Relaxed structures from a DFT study of one Pd atom on free-standing graphene with a single C vacancy

They can include metastable forms and reference structures, such as a clean host or a free molecule. Learned potentials proposed many of the starting structures, and made any amorphous part.

A slab (C71Pd), relaxed in r2SCAN+rVV10:
72
Lattice="14.7285 0 0 -7.3642 12.7552 0 0 0 14" pbc="T T F"
C -1.231 6.378 6.146
C -1.23 7.794 6.121
C 1.224 7.794 6.126
C -2.458 8.502 6.146
C -0.004 8.503 6.117
C -0.004 9.919 6.126
C 4.914 0.001 6.243
C 7.361 0 6.163
C 9.807 0.001 6.244
C 7.361 1.417 6.176
C 6.134 2.127 6.194
C 8.587 2.127 6.193
C 6.135 3.543 6.186
C 8.586 3.543 6.183
C 11.039 3.545 6.249
C 2.457 4.257 6.244
C 4.907 4.251 6.195
C 7.361 4.251 6.173
C 9.813 4.25 6.189
C 12.264 4.257 6.238
C -2.459 5.67 6.166
C -0.003 5.672 6.179
C 2.452 5.671 6.173
C 4.906 5.668 6.177
C 7.361 5.666 6.184
C 9.815 5.668 6.17
C 1.224 6.378 6.151
C 3.679 6.376 6.165
C 6.134 6.375 6.194
C 8.587 6.376 6.19
C 11.042 6.376 6.156
C -3.684 7.792 6.166
C 3.677 7.792 6.175
C 2.45 8.502 6.154
C 4.904 8.495 6.246
C 9.817 8.495 6.239
C -2.455 9.918 6.178
C 2.448 9.918 6.185
C -1.23 10.628 6.15
C 1.223 10.628 6.154
C -1.228 12.045 6.172
C 1.221 12.045 6.174
C 4.911 1.418 6.254
C 9.81 1.418 6.253
C 3.682 2.127 6.33
C 11.039 2.127 6.326
C 3.683 3.545 6.255
C -1.237 3.559 6.334
C 1.23 3.56 6.337
C -0.003 4.258 6.284
C 6.133 7.789 6.254
C 8.589 7.789 6.25
C 7.361 8.499 6.328
C -4.901 9.906 6.334
C 4.894 9.906 6.339
C -3.679 10.625 6.284
C 3.672 10.625 6.289
C -3.668 12.042 6.336
C 3.661 12.042 6.338
C 2.481 0 6.534
C 12.241 0.001 6.532
C 2.47 1.427 6.491
C 12.252 1.427 6.488
C 13.481 2.15 6.531
C 1.24 2.15 6.534
C 7.361 9.898 6.491
C 6.12 10.602 6.534
C 8.601 10.602 6.533
C -0.004 1.56 6.753
C -6.016 11.974 6.754
C 6.01 11.975 6.751
Pd 14.724 -0.001 7.883
